Relaxed structures from a DFT study of these cases:
- a layer of atomic O on the Si-terminated tetragonal MoSi2(112) surface; 4.8 O atoms/nm²
- subsurface interstitial O under the Si-terminated tetragonal MoSi2(112) surface
- inward diffusion of O at the Si-terminated tetragonal MoSi2(112) surface
- outward diffusion of O at the Si-terminated tetragonal MoSi2(112) surface
- the transition state for diffusion of O into the Si-terminated tetragonal MoSi2(112) surface

They can include metastable forms, forms that only their symmetry keeps from distorting, and reference structures, such as a clean host or a free molecule. Many lattices were held, and may come from another functional. Learned potentials proposed many of the starting structures, and made any amorphous part.

A slab (20 Mo, 4 O and 48 Si atoms), relaxed in rev-vdW-DF2 with the first 20 atoms held:
72
Lattice="9.0932 0 0 -4.5466 9.0856 0 0 0 24" pbc="T T F"
Si 2.273 3.452 5.5
Si 6.82 3.452 5.5
Si -2.273 7.995 5.5
Si 2.273 7.995 5.5
Si 0 2.289 6.172
Si 4.546 2.289 6.172
Si 0 6.832 6.172
Si 4.546 6.832 6.172
Mo 2.273 1.168 6.82
Mo 6.82 1.168 6.82
Mo -2.273 5.711 6.82
Mo 2.273 5.711 6.82
Si 0 0.047 7.468
Si 4.546 0.047 7.468
Si 0 4.59 7.468
Si 4.546 4.59 7.468
Si 2.273 3.426 8.141
Si 6.82 3.426 8.141
Si -2.273 7.969 8.141
Si 2.273 7.969 8.141
Mo 0 2.294 8.789
Mo 4.547 2.294 8.789
Mo 0 6.837 8.789
Mo 4.547 6.837 8.789
Si 2.273 1.16 9.4
Si 6.82 1.16 9.4
Si -2.273 5.703 9.4
Si 2.273 5.703 9.4
Si 0 0.007 10.114
Si 4.547 0.007 10.114
Si 0 4.55 10.114
Si 4.547 4.55 10.114
Mo 2.273 3.427 10.751
Mo 6.819 3.427 10.751
Mo -2.274 7.969 10.751
Mo 2.273 7.969 10.751
Si 0.003 2.299 11.382
Si 4.549 2.299 11.382
Si 0.003 6.842 11.382
Si 4.549 6.842 11.382
Si 2.274 1.15 12.079
Si 6.82 1.15 12.079
Si -2.273 5.693 12.079
Si 2.274 5.693 12.079
Mo -0.002 0.018 12.731
Mo 4.545 0.018 12.731
Mo -0.002 4.561 12.731
Mo 4.545 4.561 12.731
Si 2.278 3.448 13.362
Si 6.825 3.448 13.362
Si -2.268 7.991 13.362
Si 2.278 7.991 13.362
Si -0.027 2.271 13.949
Si 4.52 2.271 13.949
Si -0.027 6.814 13.949
Si 4.52 6.814 13.949
Mo 2.276 1.137 14.644
Mo 6.822 1.137 14.644
Mo -2.271 5.68 14.644
Mo 2.276 5.68 14.644
Si -0.037 0.425 15.539
Si 4.51 0.425 15.539
Si -0.037 4.968 15.539
Si 4.51 4.968 15.539
Si 1.899 3.315 15.87
Si 6.446 3.315 15.87
Si -2.647 7.858 15.87
Si 1.899 7.858 15.87
O 0.4 3.706 16.608
O 4.947 3.706 16.608
O 0.4 8.249 16.608
O 4.946 8.249 16.608

A slab (20 Mo, 4 O and 48 Si atoms), relaxed in rev-vdW-DF2 with the first 20 atoms held:
72
Lattice="9.0932 0 0 -4.5466 9.0856 0 0 0 24" pbc="T T F"
Si 2.273 3.452 5.5
Si 6.82 3.452 5.5
Si -2.273 7.995 5.5
Si 2.273 7.995 5.5
Si 0 2.289 6.172
Si 4.546 2.289 6.172
Si 0 6.832 6.172
Si 4.546 6.832 6.172
Mo 2.273 1.168 6.82
Mo 6.82 1.168 6.82
Mo -2.273 5.711 6.82
Mo 2.273 5.711 6.82
Si 0 0.047 7.468
Si 4.546 0.047 7.468
Si 0 4.59 7.468
Si 4.546 4.59 7.468
Si 2.273 3.426 8.141
Si 6.82 3.426 8.141
Si -2.273 7.969 8.141
Si 2.273 7.969 8.141
Mo 0.001 2.294 8.789
Mo 4.547 2.294 8.789
Mo 0 6.837 8.789
Mo 4.547 6.837 8.789
Si 2.273 1.16 9.4
Si 6.82 1.16 9.4
Si -2.274 5.703 9.4
Si 2.273 5.703 9.4
Si 0 0.007 10.114
Si 4.547 0.007 10.114
Si 0 4.55 10.114
Si 4.547 4.55 10.114
Mo 2.274 3.427 10.751
Mo 6.821 3.427 10.751
Mo -2.274 7.97 10.751
Mo 2.272 7.97 10.751
Si -0.003 2.299 11.383
Si 4.544 2.299 11.383
Si 0.002 6.842 11.383
Si 4.549 6.842 11.383
Si 2.279 1.15 12.078
Si 6.825 1.15 12.078
Si -2.278 5.693 12.078
Si 2.268 5.693 12.078
Mo -0.002 0.019 12.731
Mo 4.545 0.019 12.731
Mo 0.002 4.561 12.731
Mo 4.548 4.561 12.731
Si 2.261 3.45 13.362
Si 6.808 3.45 13.362
Si -2.262 7.993 13.362
Si 2.285 7.993 13.362
Si 0.038 2.274 13.951
Si 4.585 2.274 13.951
Si -0.039 6.817 13.951
Si 4.508 6.817 13.951
Mo 2.29 1.142 14.643
Mo 6.836 1.142 14.643
Mo -2.29 5.685 14.643
Mo 2.257 5.685 14.643
Si -0.01 0.423 15.533
Si 4.536 0.423 15.533
Si 0.011 4.965 15.532
Si 4.557 4.965 15.532
Si 2.618 3.325 15.873
Si 7.164 3.325 15.873
Si -2.618 7.868 15.873
Si 1.928 7.868 15.873
O -0.428 3.712 16.611
O 4.119 3.712 16.611
O -4.118 8.256 16.613
O 0.429 8.256 16.613

A slab (20 Mo, 4 O and 48 Si atoms), relaxed in rev-vdW-DF2 with the first 20 atoms held:
72
Lattice="9.0932 0 0 -4.5466 9.0856 0 0 0 24" pbc="T T F"
Si 2.273 3.452 5.5
Si 6.82 3.452 5.5
Si -2.273 7.995 5.5
Si 2.273 7.995 5.5
Si 0 2.289 6.172
Si 4.546 2.289 6.172
Si 0 6.832 6.172
Si 4.546 6.832 6.172
Mo 2.273 1.168 6.82
Mo 6.82 1.168 6.82
Mo -2.273 5.711 6.82
Mo 2.273 5.711 6.82
Si 0 0.047 7.468
Si 4.546 0.047 7.468
Si 0 4.59 7.468
Si 4.546 4.59 7.468
Si 2.273 3.426 8.141
Si 6.82 3.426 8.141
Si -2.273 7.969 8.141
Si 2.273 7.969 8.141
Mo 0.001 2.295 8.79
Mo 4.547 2.292 8.798
Mo -0.003 6.838 8.795
Mo 4.548 6.838 8.793
Si 2.274 1.158 9.399
Si 6.818 1.162 9.406
Si -2.272 5.704 9.4
Si 2.271 5.706 9.394
Si -0.001 0.005 10.111
Si 4.545 0.006 10.118
Si 4.551 4.545 10.096
Si 0 4.553 10.114
Mo 2.275 3.424 10.737
Mo 2.269 7.971 10.745
Mo 6.821 3.421 10.755
Mo -2.273 7.974 10.764
Si 0.002 2.29 11.381
Si 4.551 2.301 11.434
Si 4.549 6.84 11.392
Si -0.003 6.858 11.397
Si 2.28 1.146 12.061
Si 6.808 1.139 12.093
Si -2.269 5.708 12.083
Si 2.276 5.689 12.051
Mo 9.082 0.002 12.739
Mo -0.011 4.563 12.729
Mo 4.561 4.56 12.705
Mo 4.553 0.02 12.802
Si 2.278 3.421 13.298
Si 6.846 3.419 13.319
Si 2.285 7.97 13.339
Si -2.302 8.001 13.415
Si -0.012 2.264 13.954
Si -0.004 6.824 13.959
Si 4.548 6.769 13.988
Si 4.518 2.3 14.186
Mo 2.229 1.211 14.593
Mo 2.301 5.657 14.584
Mo 6.857 1.105 14.67
Mo -2.248 5.689 14.655
Si 4.499 4.675 15.336
Si 0.032 0.348 15.48
Si 0.001 4.991 15.526
Si 4.714 0.118 15.626
Si 6.42 3.315 15.749
Si 1.903 3.366 15.811
Si 2.259 7.769 15.856
Si -2.471 7.715 16.03
O -1.418 9.059 16.277
O 0.445 3.758 16.626
O -3.949 8.267 16.615
O 0.867 8.115 16.744

A slab (20 Mo, 4 O and 48 Si atoms), relaxed in rev-vdW-DF2 with the first 20 atoms held:
72
Lattice="9.0932 0 0 -4.5466 9.0856 0 0 0 24" pbc="T T F"
Si 2.273 3.452 5.5
Si 6.82 3.452 5.5
Si -2.273 7.995 5.5
Si 2.273 7.995 5.5
Si 0 2.289 6.172
Si 4.546 2.289 6.172
Si 0 6.832 6.172
Si 4.546 6.832 6.172
Mo 2.273 1.168 6.82
Mo 6.82 1.168 6.82
Mo -2.273 5.711 6.82
Mo 2.273 5.711 6.82
Si 0 0.047 7.468
Si 4.546 0.047 7.468
Si 0 4.59 7.468
Si 4.546 4.59 7.468
Si 2.273 3.426 8.141
Si 6.82 3.426 8.141
Si -2.273 7.969 8.141
Si 2.273 7.969 8.141
Mo 0.001 2.294 8.796
Mo 4.546 2.293 8.793
Mo 0.001 6.837 8.795
Mo 4.545 6.838 8.794
Si 2.274 1.161 9.406
Si 6.819 1.16 9.397
Si -2.274 5.707 9.396
Si 2.273 5.702 9.397
Si 0 0.003 10.12
Si 4.546 0.009 10.11
Si 0.003 4.546 10.112
Si 4.547 4.551 10.097
Mo 6.819 3.426 10.736
Mo 2.275 3.422 10.757
Mo -2.279 7.97 10.751
Mo 2.276 7.975 10.758
Si 0.007 2.286 11.407
Si 4.545 2.307 11.415
Si 0.003 6.849 11.382
Si 4.544 6.849 11.407
Si 2.274 1.143 12.099
Si 6.814 1.143 12.054
Si -2.269 5.69 12.062
Si 2.276 5.704 12.069
Mo 4.535 0.016 12.749
Mo 0.007 4.545 12.729
Mo 4.543 4.575 12.712
Mo 0.008 0 12.784
Si 2.252 3.422 13.336
Si 6.86 3.414 13.285
Si -2.276 7.97 13.342
Si 2.259 8.001 13.402
Si -0.006 6.809 13.916
Si 4.561 6.781 14.045
Si -0.025 2.213 14.052
Si 4.541 2.346 14.084
Mo 6.786 1.195 14.592
Mo -2.212 5.667 14.621
Mo 2.274 5.697 14.612
Mo 2.305 1.131 14.677
Si 4.475 4.695 15.354
Si 4.579 0.301 15.468
Si 0.021 4.93 15.492
Si 0.201 0.156 15.66
Si 6.425 3.388 15.718
Si 1.999 3.324 15.844
Si -2.272 7.793 15.859
Si 2.098 7.714 16.011
O 3.147 9.08 16.258
O 0.502 3.708 16.595
O 0.621 8.251 16.616
O -3.668 8.107 16.748

A slab (20 Mo, 4 O and 48 Si atoms), relaxed in rev-vdW-DF2 with the first 20 atoms held:
72
Lattice="9.0932 0 0 -4.5466 9.0856 0 0 0 24" pbc="T T F"
Si 2.273 3.452 5.5
Si 6.82 3.452 5.5
Si -2.273 7.995 5.5
Si 2.273 7.995 5.5
Si 0 2.289 6.172
Si 4.546 2.289 6.172
Si 0 6.832 6.172
Si 4.546 6.832 6.172
Mo 2.273 1.168 6.82
Mo 6.82 1.168 6.82
Mo -2.273 5.711 6.82
Mo 2.273 5.711 6.82
Si 0 0.047 7.468
Si 4.546 0.047 7.468
Si 0 4.59 7.468
Si 4.546 4.59 7.468
Si 2.273 3.426 8.141
Si 6.82 3.426 8.141
Si -2.273 7.969 8.141
Si 2.273 7.969 8.141
Mo 0.002 2.295 8.798
Mo 4.544 2.294 8.801
Mo -0.001 6.837 8.8
Mo 4.549 6.838 8.797
Si 2.275 1.16 9.403
Si 6.818 1.162 9.398
Si -2.272 5.705 9.4
Si 2.272 5.703 9.394
Si 0.002 0.002 10.112
Si 4.546 0.009 10.113
Si 0 4.55 10.112
Si 4.546 4.547 10.095
Mo 2.272 7.973 10.744
Mo 2.273 3.427 10.766
Mo 6.817 3.423 10.751
Mo -2.274 7.969 10.767
Si 0.006 2.286 11.38
Si 4.545 2.308 11.42
Si 4.549 6.838 11.397
Si 0.002 6.85 11.39
Si 6.818 1.136 12.067
Si 2.283 1.153 12.088
Si -2.277 5.689 12.086
Si 2.273 5.694 12.058
Mo -0.014 4.552 12.74
Mo 4.558 4.575 12.714
Mo 0.005 0.001 12.751
Mo 4.54 0.022 12.768
Si 6.849 3.423 13.31
Si 2.29 7.969 13.32
Si 2.234 3.447 13.386
Si -2.275 7.969 13.352
Si -0.011 2.255 13.941
Si -0.016 6.816 13.952
Si 4.56 2.354 14.102
Si 4.523 6.769 14.059
Mo 6.866 1.101 14.636
Mo 2.239 5.737 14.592
Mo 2.3 1.141 14.658
Mo -2.265 5.665 14.691
Si 4.589 4.584 15.301
Si 4.527 0.339 15.498
Si -0.001 0.382 15.508
Si 0.019 4.916 15.482
Si 6.516 3.264 15.752
Si 1.955 7.891 15.83
Si -2.585 7.868 15.861
Si 2.051 3.149 16.038
O 3.18 4.433 16.302
O 0.58 3.74 16.596
O -4.087 8.235 16.608
O 0.474 8.244 16.63

A slab (20 Mo, 4 O and 48 Si atoms), relaxed in rev-vdW-DF2 with the first 20 atoms held:
72
Lattice="9.0932 0 0 -4.5466 9.0856 0 0 0 24" pbc="T T F"
Si 2.273 3.452 5.5
Si 6.82 3.452 5.5
Si -2.273 7.995 5.5
Si 2.273 7.995 5.5
Si 0 2.289 6.172
Si 4.546 2.289 6.172
Si 0 6.832 6.172
Si 4.546 6.832 6.172
Mo 2.273 1.168 6.82
Mo 6.82 1.168 6.82
Mo -2.273 5.711 6.82
Mo 2.273 5.711 6.82
Si 0 0.047 7.468
Si 4.546 0.047 7.468
Si 0 4.59 7.468
Si 4.546 4.59 7.468
Si 2.273 3.426 8.141
Si 6.82 3.426 8.141
Si -2.273 7.969 8.141
Si 2.273 7.969 8.141
Mo 0 2.295 8.812
Mo 4.548 2.292 8.818
Mo -0.001 6.836 8.813
Mo 4.547 6.838 8.814
Si 2.272 1.16 9.398
Si 6.821 1.161 9.399
Si -2.272 5.704 9.396
Si 2.27 5.704 9.394
Si 0.002 0.002 10.11
Si 0.001 4.55 10.115
Si 4.548 4.543 10.101
Si -0.003 9.084 10.089
Mo 2.277 3.426 10.762
Mo 6.816 3.421 10.773
Mo -2.269 7.974 10.78
Mo 2.265 7.973 10.769
Si 0.009 2.286 11.387
Si 4.546 2.289 11.423
Si 4.547 6.834 11.395
Si -0.002 6.856 11.407
Si 2.277 1.146 12.073
Si 6.82 1.136 12.075
Si -2.269 5.695 12.07
Si 2.275 5.687 12.065
Mo 4.551 4.547 12.743
Mo 4.551 0.018 12.815
Mo 9.09 0.001 12.754
Mo -0.005 4.564 12.753
Si 2.273 3.427 13.324
Si 6.86 3.404 13.319
Si 2.293 7.972 13.348
Si -2.318 7.979 13.399
Si -0.028 2.267 13.961
Si -0.003 6.817 13.991
Si 4.542 6.766 13.978
Si 4.537 2.327 14.208
Mo 2.234 1.217 14.62
Mo -2.26 5.668 14.644
Mo 2.274 5.678 14.622
Mo 6.882 1.125 14.655
Si 4.415 0.101 15.3
Si 0.018 0.304 15.449
Si 4.489 4.713 15.387
Si -0.031 4.945 15.512
Si 6.407 3.343 15.759
Si 1.904 3.372 15.842
Si 2.403 7.836 15.872
Si -2.526 7.541 16.126
O -1.432 8.829 16.332
O 1.188 8.993 16.333
O -3.955 8.254 16.615
O 0.443 3.763 16.655

A slab (20 Mo, 4 O and 48 Si atoms), relaxed in rev-vdW-DF2 with the first 20 atoms held:
72
Lattice="9.0932 0 0 -4.5466 9.0856 0 0 0 24" pbc="T T F"
Si 2.273 3.452 5.5
Si 6.82 3.452 5.5
Si -2.273 7.995 5.5
Si 2.273 7.995 5.5
Si 0 2.289 6.172
Si 4.546 2.289 6.172
Si 0 6.832 6.172
Si 4.546 6.832 6.172
Mo 2.273 1.168 6.82
Mo 6.82 1.168 6.82
Mo -2.273 5.711 6.82
Mo 2.273 5.711 6.82
Si 0 0.047 7.468
Si 4.546 0.047 7.468
Si 0 4.59 7.468
Si 4.546 4.59 7.468
Si 2.273 3.426 8.141
Si 6.82 3.426 8.141
Si -2.273 7.969 8.141
Si 2.273 7.969 8.141
Mo 0 2.294 8.785
Mo 4.547 2.292 8.793
Mo 0.001 6.839 8.794
Mo 4.546 6.839 8.793
Si 2.274 1.158 9.404
Si 6.822 1.157 9.403
Si -2.274 5.704 9.4
Si 2.272 5.703 9.4
Si 0.005 0.006 10.116
Si 4.546 0.006 10.102
Si 4.544 4.547 10.1
Si -0.003 4.553 10.112
Mo 2.278 3.422 10.74
Mo 6.808 3.418 10.739
Mo -2.263 7.972 10.759
Mo 2.263 7.972 10.753
Si 0.007 2.292 11.381
Si 4.547 2.297 11.431
Si 4.551 6.837 11.396
Si -0.003 6.866 11.409
Si 2.285 1.146 12.075
Si 6.819 1.142 12.086
Si -2.279 5.698 12.07
Si 2.262 5.688 12.074
Mo 0.009 0.007 12.714
Mo -0.013 4.537 12.699
Mo 4.541 4.547 12.717
Mo 4.54 0.033 12.819
Si 2.279 3.448 13.326
Si 6.824 3.418 13.298
Si 2.35 7.984 13.354
Si -2.351 7.991 13.477
Si -0.024 2.261 13.945
Si -0.082 6.759 13.943
Si 4.507 6.775 14.008
Si 4.523 2.289 14.216
Mo 2.23 1.243 14.626
Mo 6.934 1.17 14.645
Mo -2.295 5.626 14.628
Mo 2.214 5.704 14.629
O 0.067 8.253 14.906
Si 4.449 4.721 15.331
Si 0.029 0.382 15.577
Si -0.059 4.984 15.581
Si 6.442 3.316 15.735
Si 1.854 3.367 15.819
Si 1.666 8.027 15.876
Si -2.601 7.496 16.209
Si -0.835 9.076 16.223
O 4.951 8.119 16.553
O 0.422 3.757 16.673
O 0.603 8.767 17.085

A slab (20 Mo, 4 O and 48 Si atoms), relaxed in rev-vdW-DF2 with the first 20 atoms held:
72
Lattice="9.0932 0 0 -4.5466 9.0856 0 0 0 24" pbc="T T F"
Si 2.273 3.452 5.5
Si 6.82 3.452 5.5
Si -2.273 7.995 5.5
Si 2.273 7.995 5.5
Si 0 2.289 6.172
Si 4.546 2.289 6.172
Si 0 6.832 6.172
Si 4.546 6.832 6.172
Mo 2.273 1.168 6.82
Mo 6.82 1.168 6.82
Mo -2.273 5.711 6.82
Mo 2.273 5.711 6.82
Si 0 0.047 7.468
Si 4.546 0.047 7.468
Si 0 4.59 7.468
Si 4.546 4.59 7.468
Si 2.273 3.426 8.141
Si 6.82 3.426 8.141
Si -2.273 7.969 8.141
Si 2.273 7.969 8.141
Mo 0 2.296 8.801
Mo 4.545 2.292 8.799
Mo 0.001 6.839 8.804
Mo 4.547 6.839 8.8
Si 2.277 1.161 9.398
Si 6.817 1.162 9.406
Si -2.275 5.701 9.396
Si 2.273 5.706 9.4
Si 0.002 0.006 10.087
Si 4.555 0.007 10.116
Si -0.002 4.55 10.112
Si 4.542 4.545 10.099
Mo 6.817 3.423 10.748
Mo 2.266 3.415 10.756
Mo -2.288 7.973 10.756
Mo 2.296 7.982 10.774
Si -0.003 2.292 11.406
Si 4.554 2.296 11.421
Si 0.009 6.851 11.388
Si 4.543 6.854 11.397
Si 2.29 1.135 12.065
Si 6.819 1.139 12.084
Si -2.278 5.684 12.074
Si 2.262 5.71 12.073
Mo 4.537 4.547 12.706
Mo -0.019 4.556 12.724
Mo 4.552 0.02 12.754
Mo 9.085 0.013 12.832
Si 2.241 3.407 13.319
Si 6.839 3.446 13.319
Si -2.195 7.941 13.323
Si 2.257 8.009 13.532
Si -0.021 6.801 13.937
Si -0.069 2.298 14.02
Si 4.502 6.693 13.96
Si 4.503 2.345 14.124
Mo 2.238 1.101 14.593
Mo 2.229 5.633 14.597
Mo 6.783 1.246 14.653
Mo -2.313 5.728 14.667
O -4.116 8.885 14.981
Si 4.397 4.655 15.382
Si 4.525 0.266 15.476
Si -0.06 4.979 15.544
Si 6.371 3.411 15.749
Si 1.859 3.259 15.81
Si -2.896 7.886 15.983
Si 2.009 7.508 16.186
Si 8.35 0.023 16.318
O 0.449 8.107 16.537
O 0.42 3.73 16.62
O -3.992 8.426 17.226

A slab (20 Mo, 4 O and 48 Si atoms), relaxed in rev-vdW-DF2 with the first 20 atoms held:
72
Lattice="9.0932 0 0 -4.5466 9.0856 0 0 0 24" pbc="T T F"
Si 2.273 3.452 5.5
Si 6.82 3.452 5.5
Si -2.273 7.995 5.5
Si 2.273 7.995 5.5
Si 0 2.289 6.172
Si 4.546 2.289 6.172
Si 0 6.832 6.172
Si 4.546 6.832 6.172
Mo 2.273 1.168 6.82
Mo 6.82 1.168 6.82
Mo -2.273 5.711 6.82
Mo 2.273 5.711 6.82
Si 0 0.047 7.468
Si 4.546 0.047 7.468
Si 0 4.59 7.468
Si 4.546 4.59 7.468
Si 2.273 3.426 8.141
Si 6.82 3.426 8.141
Si -2.273 7.969 8.141
Si 2.273 7.969 8.141
Mo -0.001 2.295 8.809
Mo 4.548 2.29 8.791
Mo -0.003 6.843 8.783
Mo 4.55 6.837 8.789
Si 2.275 1.158 9.407
Si 6.82 1.16 9.404
Si -2.271 5.703 9.4
Si 2.27 5.7 9.391
Si 0.002 0.013 10.117
Si 4.543 0.009 10.107
Si 0.003 4.549 10.124
Si 4.547 4.544 10.092
Mo 2.281 3.418 10.747
Mo 2.287 7.972 10.729
Mo 6.814 3.416 10.761
Mo -2.289 7.97 10.764
Si 0.006 2.288 11.434
Si 4.546 2.274 11.4
Si 0.004 6.841 11.381
Si 4.544 6.855 11.39
Si 2.265 5.689 12.035
Si 6.831 1.142 12.105
Si 2.259 1.158 12.104
Si -2.256 5.695 12.072
Mo 0.015 4.602 12.7
Mo 4.55 4.559 12.706
Mo -0.006 9.08 12.696
Mo 9.085 0.001 12.813
Si 6.793 3.41 13.312
Si 2.19 7.954 13.262
Si 2.308 3.446 13.363
Si -2.236 7.994 13.366
Si 4.636 6.712 13.94
Si 4.534 2.297 14.041
Si -0.072 6.769 13.985
O -0.083 3.411 14.527
Mo 2.305 5.76 14.607
Mo 6.717 1.029 14.687
Mo 2.395 1.133 14.669
Mo -2.259 5.66 14.661
Si 0.014 1.721 14.754
Si 4.466 4.619 15.366
Si 3.764 8.35 15.441
Si 0.063 4.777 15.626
Si 4.474 0.406 15.673
Si 6.411 3.284 15.731
Si -2.637 7.916 15.848
Si 2.163 3.272 15.918
Si 1.541 7.669 15.868
O 4.937 8.13 16.608
O 0.272 8.233 16.817
O 0.857 3.86 16.853

A slab (20 Mo, 4 O and 48 Si atoms), relaxed in rev-vdW-DF2 with the first 20 atoms held:
72
Lattice="9.0932 0 0 -4.5466 9.0856 0 0 0 24" pbc="T T F"
Si 2.273 3.452 5.5
Si 6.82 3.452 5.5
Si -2.273 7.995 5.5
Si 2.273 7.995 5.5
Si 0 2.289 6.172
Si 4.546 2.289 6.172
Si 0 6.832 6.172
Si 4.546 6.832 6.172
Mo 2.273 1.168 6.82
Mo 6.82 1.168 6.82
Mo -2.273 5.711 6.82
Mo 2.273 5.711 6.82
Si 0 0.047 7.468
Si 4.546 0.047 7.468
Si 0 4.59 7.468
Si 4.546 4.59 7.468
Si 2.273 3.426 8.141
Si 6.82 3.426 8.141
Si -2.273 7.969 8.141
Si 2.273 7.969 8.141
Mo -0.015 2.302 8.832
Mo 4.555 2.295 8.807
Mo 0.002 6.831 8.812
Mo 4.55 6.831 8.823
Si 2.27 1.159 9.395
Si 6.82 1.161 9.408
Si -2.269 5.701 9.407
Si 2.272 5.697 9.393
Si 0.009 0.005 10.117
Si 4.541 4.545 10.099
Si -0.003 4.552 10.123
Si 0.011 9.078 10.096
Mo 2.277 3.427 10.769
Mo -2.251 7.976 10.769
Mo 2.285 7.955 10.779
Mo 6.802 3.418 10.867
Si 4.486 2.241 11.341
Si -0.014 2.296 11.403
Si 0.017 6.842 11.385
Si 4.571 6.824 11.403
Si 2.267 1.134 12.076
Si 6.836 1.066 12.077
Si -2.213 5.738 12.117
Si 2.259 5.686 12.081
Mo 4.64 4.537 12.734
Mo 0.035 4.582 12.734
Mo -4.517 9.075 12.742
Mo 4.554 0.043 12.785
O 6.318 3.224 12.942
Si 2.291 3.44 13.345
Si 2.319 7.935 13.376
Si -2.262 8.001 13.361
Si 0.067 2.196 13.902
Si 0.019 6.827 13.94
Si 4.439 2.297 13.998
Si 4.56 6.8 14.022
Si 7.272 3.526 14.36
Mo 2.329 5.634 14.648
Mo 6.849 1.015 14.684
Mo 2.26 1.14 14.676
Mo -2.211 5.849 14.7
Si 4.654 4.741 15.418
Si 4.473 0.277 15.518
Si -0.023 0.399 15.587
Si 0.016 5.12 15.713
Si 1.876 3.336 15.881
Si 2.022 7.806 15.866
Si -2.641 7.925 15.942
Si 5.539 2.572 16.168
O 0.505 8.166 16.584
O 0.403 3.743 16.659
O -4.116 8.301 16.731

A slab (20 Mo, 4 O and 48 Si atoms), relaxed in rev-vdW-DF2 with the first 20 atoms held:
72
Lattice="9.0932 0 0 -4.5466 9.0856 0 0 0 24" pbc="T T F"
Si 2.273 3.452 5.5
Si 6.82 3.452 5.5
Si -2.273 7.995 5.5
Si 2.273 7.995 5.5
Si 0 2.289 6.172
Si 4.546 2.289 6.172
Si 0 6.832 6.172
Si 4.546 6.832 6.172
Mo 2.273 1.168 6.82
Mo 6.82 1.168 6.82
Mo -2.273 5.711 6.82
Mo 2.273 5.711 6.82
Si 0 0.047 7.468
Si 4.546 0.047 7.468
Si 0 4.59 7.468
Si 4.546 4.59 7.468
Si 2.273 3.426 8.141
Si 6.82 3.426 8.141
Si -2.273 7.969 8.141
Si 2.273 7.969 8.141
Mo -0.01 2.305 8.795
Mo 4.554 2.295 8.793
Mo 0.01 6.821 8.807
Mo 4.544 6.832 8.842
Si 2.273 1.161 9.393
Si 6.817 1.153 9.404
Si -2.285 5.684 9.398
Si 2.263 5.703 9.41
Si 0.002 0.044 10.111
Si 4.548 0.021 10.1
Si -0.012 4.535 10.119
Si 4.539 4.512 10.084
Mo -2.168 7.978 10.623
Mo 2.255 3.429 10.767
Mo 6.781 3.399 10.765
Mo 2.276 7.965 10.788
Si -0.034 2.272 11.416
Si 4.511 2.302 11.427
Si 4.435 6.712 11.4
Si -0.003 6.835 11.399
Si 2.236 1.168 12.062
Si 6.757 1.157 12.104
Si -2.21 5.572 12.054
Si 2.21 5.679 12.12
O -3.452 7.766 12.253
Mo 4.507 4.586 12.75
Mo -0.024 4.532 12.764
Mo -0.075 9.082 12.765
Mo 8.897 0.137 12.871
Si 2.218 3.415 13.359
Si 6.78 3.43 13.376
Si 2.21 7.971 13.393
Si -2.185 7.931 13.515
Si -0.101 2.299 14.025
Si -0.055 6.765 13.958
Si 4.46 2.322 14.094
Si 4.381 6.722 14.295
Mo 2.211 1.115 14.646
Mo 6.738 1.13 14.712
Mo -2.328 5.689 14.669
Mo 2.161 5.651 14.677
Si 4.35 4.574 15.413
Si 4.416 0.346 15.534
Si -0.119 0.399 15.56
Si -0.103 4.943 15.591
Si 6.34 3.331 15.82
Si 1.829 3.265 15.881
Si 1.83 7.832 15.898
Si -2.745 7.857 15.916
O 0.318 8.197 16.625
O 0.361 3.691 16.666
O 4.895 8.296 16.715

A slab (20 Mo, 4 O and 48 Si atoms), relaxed in rev-vdW-DF2 with the first 20 atoms held:
72
Lattice="9.0932 0 0 -4.5466 9.0856 0 0 0 24" pbc="T T F"
Si 2.273 3.452 5.5
Si 6.82 3.452 5.5
Si -2.273 7.995 5.5
Si 2.273 7.995 5.5
Si 0 2.289 6.172
Si 4.546 2.289 6.172
Si 0 6.832 6.172
Si 4.546 6.832 6.172
Mo 2.273 1.168 6.82
Mo 6.82 1.168 6.82
Mo -2.273 5.711 6.82
Mo 2.273 5.711 6.82
Si 0 0.047 7.468
Si 4.546 0.047 7.468
Si 0 4.59 7.468
Si 4.546 4.59 7.468
Si 2.273 3.426 8.141
Si 6.82 3.426 8.141
Si -2.273 7.969 8.141
Si 2.273 7.969 8.141
Mo -0.001 2.288 8.805
Mo 4.55 2.304 8.764
Mo -0.006 6.817 8.799
Mo 4.554 6.856 8.804
Si 6.815 1.15 9.426
Si 2.279 1.165 9.432
Si -2.257 5.697 9.411
Si 2.253 5.718 9.404
Si 4.523 4.663 10.042
Si -0.007 9.028 10.01
Si 0.004 4.555 10.13
Si -4.542 9.077 10.14
Mo 2.223 3.474 10.732
Mo 6.838 3.398 10.775
Mo -2.254 7.928 10.784
Mo 2.265 7.964 10.769
Si 4.588 2.648 11.236
Si 0.002 2.266 11.406
Si 4.558 6.827 11.445
Si 0.029 6.833 11.469
O 4.015 1.264 11.872
Si 2.232 1.149 12.087
Si -2.239 5.655 12.125
Si 2.278 5.668 12.112
Si 6.869 1.066 12.165
Mo 4.583 4.562 12.745
Mo 0.007 4.487 12.775
Mo -4.524 9.039 12.784
Mo 0.112 8.863 13.035
Si 2.332 3.359 13.341
Si 6.818 3.351 13.365
Si -2.241 7.932 13.384
Si 2.343 7.89 13.444
Si 0.007 2.213 14.002
Si 0.017 6.688 14.091
Si 4.569 6.721 14.081
Si 4.578 2.363 14.464
Mo 2.322 1.065 14.698
Mo 6.906 1.073 14.741
Mo -2.243 5.595 14.714
Mo 2.333 5.585 14.662
Si 4.531 4.619 15.421
Si 4.543 0.131 15.543
Si 0.031 0.341 15.587
Si 0.021 4.833 15.56
Si 6.597 3.282 15.834
Si 1.974 3.241 15.874
Si -2.574 7.798 15.893
Si 2.045 7.744 15.953
O 0.504 3.634 16.678
O -4.07 8.159 16.653
O 0.585 8.16 16.756
